Relaxed crystal structures

ZnGa2HfS6 (P-31m), relaxed in r2SCAN+rVV10:
{"group": "P-31m", "cell": {"a": 6.091, "c": 5.805}, "sites": [["Zn", "1a", 0, 0, 0], ["Ga", "2c", "1/3", "2/3", 0], ["Hf", "1b", 0, 0, 0.5], ["S", "6k", 0.3387, 0, 0.2422]]}

ZnGa2HfS6 (C2/m), relaxed in r2SCAN+rVV10:
{"group": "C2/m", "cell": {"a": 6.383, "b": 11.029, "c": 12.263, "beta": 90.48}, "sites": [["Hf", "4g", 0, 0.3386, 0], ["Zn", "4i", 0.3335, 0, 0.3021], ["Ga", "8j", 0.3295, 0.3313, 0.2969], ["S", "4i", 0.3426, 0, 0.1139], ["S", "8j", 0.3364, 0.3319, 0.1124], ["S", "4i", 0.6757, 0, 0.3698], ["S", "8j", 0.16, 0.1695, 0.3706]]}

ZnGa2HfS6 (P-3m1), relaxed in r2SCAN+rVV10:
{"group": "P-3m1", "cell": {"a": 3.652, "c": 18.026}, "sites": [["Zn", "1a", 0, 0, 0], ["Hf", "1b", 0, 0, 0.5], ["S", "2d", "1/3", "2/3", 0.0717], ["Ga", "2d", "1/3", "2/3", 0.193], ["S", "2d", "2/3", "1/3", 0.249], ["S", "2d", "1/3", "2/3", 0.4208]]}

ZnGa2HfS6 (C2/c), relaxed in r2SCAN+rVV10:
{"group": "C2/c", "cell": {"a": 12.016, "b": 11.027, "c": 6.296, "beta": 101.71}, "sites": [["Hf", "4e", 0, 0.899, 0.25], ["Zn", "4e", 0, 0.2838, 0.25], ["Ga", "8f", 0.3156, 0.0867, 0.2011], ["S", "8f", 0.1159, 0.0832, 0.1321], ["S", "8f", 0.3762, 0.2551, 0.3958], ["S", "8f", 0.3676, 0.0866, 0.8783]]}

ZnGa2HfS6 (C2/m), relaxed in r2SCAN+rVV10:
{"group": "C2/m", "cell": {"a": 6.379, "b": 11.06, "c": 12.464, "beta": 99.57}, "sites": [["Hf", "4g", 0, 0.339, 0], ["Zn", "4i", 0.7665, 0, 0.3023], ["Ga", "8j", 0.7713, 0.3307, 0.2971], ["S", "4i", 0.6934, 0, 0.1144], ["S", "8j", 0.7037, 0.3298, 0.1127], ["S", "4i", 0.1328, 0, 0.3658], ["S", "8j", 0.6227, 0.1706, 0.3725]]}

ZnGa2HfS6 (P-1), relaxed in r2SCAN+rVV10:
{"group": "P-1", "cell": {"a": 7.396, "b": 6.362, "c": 17.974, "alpha": 82.56, "beta": 90.2, "gamma": 90.1}, "sites": [["Hf", "1d", 0.5, 0, 0], ["Hf", "2i", 0.2532, 0.5071, 0.0008], ["Hf", "1g", 0, 0.5, 0.5], ["S", "2i", 0.0025, 0.3087, 0.078], ["S", "2i", 0.4986, 0.3015, 0.0787], ["S", "2i", 0.2531, 0.8065, 0.0768], ["S", "2i", 0.7519, 0.8035, 0.0781], ["Ga", "2i", -0.0046, 0.2699, 0.2058], ["Zn", "2i", 0.2475, 0.7655, 0.206], ["Ga", "2i", 0.747, 0.7619, 0.2053], ["S", "2i", -0.0059, 0.5812, 0.2544], ["S", "2i", 0.5003, 0.5694, 0.2487], ["S", "2i", 0.2553, 0.0991, 0.2462], ["S", "2i", 0.7365, 0.0925, 0.2419], ["Ga", "2i", 0.503, 0.5525, 0.3759], ["Ga", "2i", 0.243, 0.0381, 0.3741], ["Zn", "2i", 0.7487, 0.0464, 0.3723], ["S", "2i", -0.0023, 0.8569, 0.4203], ["S", "2i", 0.4948, 0.8658, 0.4223], ["S", "2i", 0.2479, 0.3627, 0.4179], ["S", "2i", 0.752, 0.3685, 0.4202]]}

ZnGa2HfS6 (P1), relaxed in r2SCAN+rVV10:
{"group": "P1", "cell": {"a": 7.362, "b": 6.346, "c": 27.177, "alpha": 89.87, "beta": 90.11, "gamma": 90.03}, "sites": [["Hf", "1a", 0.5, 0, 0], ["Hf", "1a", 0.2513, 0.4958, 0.0001], ["Ga", "1a", 0.7569, 0.4865, -0.001], ["S", "1a", 0.0002, 0.3191, 0.0472], ["S", "1a", 0.5071, 0.3277, 0.0487], ["S", "1a", 0.2573, 0.8266, 0.0488], ["S", "1a", 0.7582, 0.815, 0.046], ["Ga", "1a", -0.0063, 0.3252, 0.1306], ["Zn", "1a", 0.2467, 0.8207, 0.1336], ["Ga", "1a", 0.7459, 0.8161, 0.1292], ["S", "1a", -0.0093, 0.6532, 0.1637], ["S", "1a", 0.5011, 0.637, 0.1592], ["S", "1a", 0.255, 0.1701, 0.1582], ["S", "1a", 0.7362, 0.1583, 0.1557], ["Ga", "1a", 0.4997, 0.6623, 0.2424], ["Ga", "1a", 0.2478, 0.163, 0.242], ["Zn", "1a", 0.7474, 0.1602, 0.2412], ["S", "1a", 0.4942, -0.0059, 0.2738], ["S", "1a", 0.0017, 0.9822, 0.2703], ["S", "1a", 0.7583, 0.5055, 0.2706], ["S", "1a", 0.2392, 0.5031, 0.2684], ["Ga", "1a", -0.0009, -0.0129, 0.3539], ["Ga", "1a", 0.7394, 0.5023, 0.3541], ["Zn", "1a", 0.2577, 0.5044, 0.3535], ["S", "1a", -0.0037, 0.3308, 0.3831], ["S", "1a", 0.5015, 0.3149, 0.3826], ["S", "1a", 0.2602, 0.8457, 0.3824], ["S", "1a", 0.7372, 0.84, 0.3805], ["Ga", "1a", 0.5017, 0.3341, 0.4675], ["Ga", "1a", 0.2429, 0.831, 0.4672], ["Zn", "1a", 0.7496, 0.8386, 0.4674], ["Zn", "1a", -0.0054, 0.3392, 0.4728], ["S", "1a", -0.0003, 0.6767, 0.5008], ["S", "1a", 0.4937, 0.6666, 0.4979], ["S", "1a", 0.2531, 0.1645, 0.4981], ["S", "1a", 0.7421, 0.1709, 0.5006], ["S", "1a", -0.0015, 0.3347, 0.6134], ["S", "1a", 0.498, 0.3347, 0.6136], ["S", "1a", 0.2486, 0.8346, 0.6136], ["S", "1a", 0.7479, 0.8346, 0.6135], ["Hf", "1a", -0.0014, 0.0002, 0.6654], ["Hf", "1a", 0.4987, 0.0006, 0.6656], ["Hf", "1a", 0.2486, 0.5006, 0.6656], ["Hf", "1a", 0.7486, 0.5005, 0.6654], ["S", "1a", -0.0012, 0.6663, 0.7179], ["S", "1a", 0.4992, 0.6664, 0.7181], ["S", "1a", 0.2487, 0.1663, 0.7179], ["S", "1a", 0.7494, 0.1664, 0.7178], ["S", "1a", -0.0014, 0.3327, 0.8323], ["S", "1a", 0.5022, 0.3241, 0.8295], ["S", "1a", 0.2431, 0.8308, 0.8323], ["S", "1a", 0.7561, 0.8359, 0.8331], ["Ga", "1a", -0.0011, 0.6649, 0.8674], ["Zn", "1a", 0.5002, 0.6631, 0.8622], ["Ga", "1a", 0.2546, 0.1641, 0.8637], ["Ga", "1a", 0.7459, 0.166, 0.8673], ["S", "1a", -0.0014, 0.6613, 0.9497], ["S", "1a", 0.5069, 0.6629, 0.9477], ["S", "1a", 0.2534, 0.1616, 0.9464], ["S", "1a", 0.7608, 0.1655, 0.9495]]}

ZnGa2HfS6 (C2), relaxed in r2SCAN+rVV10:
{"group": "C2", "cell": {"a": 6.37, "b": 11.048, "c": 12.264, "beta": 89.79}, "sites": [["Hf", "2a", 0, 0.3333, 0], ["Hf", "2a", 0, 0.6722, 0], ["Zn", "4c", 0.3336, 0.3339, 0.301], ["Ga", "4c", 0.3335, 0.6702, 0.2978], ["Ga", "4c", 0.3391, 0.002, 0.2969], ["S", "4c", 0.3258, 0.3283, 0.1132], ["S", "4c", 0.3321, 0.6654, 0.113], ["S", "4c", 0.3339, -0.0001, 0.1124], ["S", "4c", 0.6747, 0.3366, 0.3704], ["S", "4c", 0.1667, 0.5057, 0.3706], ["S", "4c", 0.1635, 0.1636, 0.3701]]}

ZnGa2HfS6 (P-1), relaxed in r2SCAN+rVV10:
{"group": "P-1", "cell": {"a": 7.345, "b": 6.327, "c": 35.962, "alpha": 89.68, "beta": 90.07, "gamma": 89.96}, "sites": [["Ga", "1a", 0, 0, 0], ["Ga", "1d", 0.5, 0, 0], ["Ga", "2i", 0.2782, 0.5083, -0.0004], ["S", "2i", 0.001, 0.3333, 0.035], ["S", "2i", 0.4946, 0.3214, 0.0366], ["S", "2i", 0.2469, 0.835, 0.0355], ["S", "2i", 0.751, 0.8279, 0.0371], ["Ga", "2i", -0.001, 0.3263, 0.0985], ["Zn", "2i", 0.249, 0.8311, 0.0998], ["Ga", "2i", 0.7539, 0.8285, 0.1006], ["S", "2i", 0.9988, 0.6555, 0.1238], ["S", "2i", 0.5042, 0.6479, 0.1202], ["S", "2i", 0.2603, 0.1767, 0.1202], ["S", "2i", 0.7386, 0.1704, 0.1188], ["Ga", "2i", 0.5004, 0.6552, 0.1837], ["Ga", "2i", 0.2398, 0.1725, 0.1836], ["Zn", "2i", 0.7592, 0.1735, 0.1833], ["S", "2i", 0.4972, -0.0004, 0.2054], ["S", "2i", 0.0029, 0.9824, 0.205], ["S", "2i", 0.7621, 0.5144, 0.2051], ["S", "2i", 0.2382, 0.5093, 0.2038], ["Ga", "2i", 0.003, 0.0007, 0.2695], ["Ga", "2i", 0.7442, 0.4977, 0.2694], ["Zn", "2i", 0.2512, 0.5053, 0.2697], ["Zn", "2i", 0.4957, 0.006, 0.2735], ["S", "2i", 0.5011, 0.3426, 0.2947], ["S", "2i", 0.9953, 0.3329, 0.2924], ["S", "2i", 0.7542, 0.8314, 0.2925], ["S", "2i", 0.2437, 0.8374, 0.2945], ["S", "2i", -0.0009, 0.6691, 0.379], ["S", "2i", 0.4993, 0.6696, 0.379], ["S", "2i", 0.2492, 0.1695, 0.3789], ["S", "2i", 0.7493, 0.1691, 0.379], ["Hf", "2i", -0.0005, 0.0016, 0.4186], ["Hf", "2i", 0.4995, 0.0018, 0.4186], ["Hf", "2i", 0.2494, 0.5018, 0.4185], ["Hf", "2i", 0.7495, 0.5017, 0.4186], ["S", "2i", -0.0002, 0.3341, 0.4582], ["S", "2i", 0.4997, 0.3343, 0.4582], ["S", "2i", 0.2498, 0.8342, 0.4581], ["S", "2i", 0.7497, 0.8342, 0.4582]]}

ZnGa2HfS6 (P1), relaxed in r2SCAN+rVV10:
{"group": "P1", "cell": {"a": 7.337, "b": 6.329, "c": 36.053, "alpha": 89.74, "beta": 90.05, "gamma": 90.02}, "sites": [["Zn", "1a", 0, 0, 0], ["Ga", "1a", 0.4918, 0.0142, 0.0008], ["Ga", "1a", 0.2627, 0.5072, 0.001], ["Ga", "1a", 0.7317, 0.4995, 0.0004], ["S", "1a", -0.002, 0.3423, 0.0346], ["S", "1a", 0.4963, 0.3337, 0.0356], ["S", "1a", 0.2506, 0.8375, 0.0346], ["S", "1a", 0.7427, 0.8359, 0.0353], ["Ga", "1a", -0.0058, 0.339, 0.0978], ["Zn", "1a", 0.2477, 0.8386, 0.0984], ["Ga", "1a", 0.7468, 0.8367, 0.0985], ["S", "1a", 0.9935, 0.6689, 0.1225], ["S", "1a", 0.5004, 0.6543, 0.1195], ["S", "1a", 0.2557, 0.1857, 0.1187], ["S", "1a", 0.7345, 0.1784, 0.1175], ["Ga", "1a", 0.4968, 0.6772, 0.1824], ["Ga", "1a", 0.2454, 0.1775, 0.1819], ["Zn", "1a", 0.747, 0.1766, 0.182], ["S", "1a", 0.4922, 0.0091, 0.2062], ["S", "1a", 0.0003, 0.9939, 0.2033], ["S", "1a", 0.7566, 0.5218, 0.2036], ["S", "1a", 0.2364, 0.5174, 0.2022], ["Ga", "1a", -0.0029, 0.0149, 0.2663], ["Ga", "1a", 0.7463, 0.5134, 0.2667], ["Zn", "1a", 0.2466, 0.514, 0.2666], ["S", "1a", 0.993, 0.345, 0.2907], ["S", "1a", 0.4999, 0.3324, 0.2881], ["S", "1a", 0.2568, 0.8597, 0.288], ["S", "1a", 0.7364, 0.855, 0.2861], ["Ga", "1a", 0.497, 0.3393, 0.3512], ["Ga", "1a", 0.2366, 0.8554, 0.351], ["Zn", "1a", 0.7556, 0.857, 0.3504], ["S", "1a", 0.494, 0.6835, 0.3729], ["S", "1a", -0.001, 0.6661, 0.3724], ["S", "1a", 0.7587, 0.1976, 0.3725], ["S", "1a", 0.2342, 0.1926, 0.3711], ["Ga", "1a", -0.001, 0.6847, 0.4365], ["Ga", "1a", 0.7403, 0.1814, 0.4365], ["Zn", "1a", 0.2471, 0.1892, 0.4367], ["Zn", "1a", 0.4918, 0.69, 0.4406], ["S", "1a", 0.4969, 0.0267, 0.4619], ["S", "1a", 0.9912, 0.0166, 0.4597], ["S", "1a", 0.7502, 0.515, 0.4597], ["S", "1a", 0.2395, 0.5213, 0.4617], ["S", "1a", -0.0055, 0.3538, 0.5481], ["S", "1a", 0.4949, 0.3545, 0.548], ["S", "1a", 0.2446, 0.8544, 0.548], ["S", "1a", 0.7449, 0.8538, 0.548], ["Hf", "1a", -0.0051, 0.0195, 0.5874], ["Hf", "1a", 0.4949, 0.0195, 0.5873], ["Hf", "1a", 0.2449, 0.5195, 0.5873], ["Hf", "1a", 0.7449, 0.5194, 0.5875], ["S", "1a", -0.0047, 0.6848, 0.627], ["S", "1a", 0.4949, 0.6851, 0.627], ["S", "1a", 0.2453, 0.185, 0.627], ["S", "1a", 0.7449, 0.1846, 0.627], ["S", "1a", -0.0045, 0.3486, 0.7104], ["S", "1a", 0.4954, 0.3486, 0.7104], ["S", "1a", 0.2456, 0.8487, 0.7104], ["S", "1a", 0.7453, 0.8487, 0.7104], ["Hf", "1a", -0.0044, 0.0139, 0.7497], ["Hf", "1a", 0.4956, 0.014, 0.7498], ["Hf", "1a", 0.2456, 0.514, 0.7498], ["Hf", "1a", 0.7457, 0.514, 0.7498], ["S", "1a", -0.0042, 0.6793, 0.7893], ["S", "1a", 0.4958, 0.6794, 0.7895], ["S", "1a", 0.2456, 0.1794, 0.7894], ["S", "1a", 0.746, 0.1794, 0.7894], ["S", "1a", -0.0044, 0.3466, 0.8758], ["S", "1a", 0.4968, 0.3372, 0.8744], ["S", "1a", 0.2411, 0.8432, 0.8755], ["S", "1a", 0.7511, 0.8442, 0.8753], ["Ga", "1a", -0.0045, 0.6806, 0.9021], ["Zn", "1a", 0.4968, 0.6752, 0.9002], ["Ga", "1a", 0.2492, 0.1743, 0.9003], ["Ga", "1a", 0.7434, 0.1736, 0.9007], ["S", "1a", -0.0049, 0.6641, 0.9644], ["S", "1a", 0.4984, 0.6816, 0.9638], ["S", "1a", 0.2469, 0.1776, 0.9626], ["S", "1a", 0.7456, 0.1721, 0.9632]]}

ZnGa2HfS6 (C2/m), relaxed in r2SCAN:
{"group": "C2/m", "cell": {"a": 6.416, "b": 11.082, "c": 12.532, "beta": 90.49}, "sites": [["Hf", "4g", 0, 0.3388, 0], ["Zn", "4i", 0.3331, 0, 0.2966], ["Ga", "8j", 0.3292, 0.3312, 0.2915], ["S", "4i", 0.3457, 0, 0.1119], ["S", "8j", 0.3344, 0.3301, 0.1105], ["S", "4i", 0.6758, 0, 0.3621], ["S", "8j", 0.1594, 0.1696, 0.3633]]}
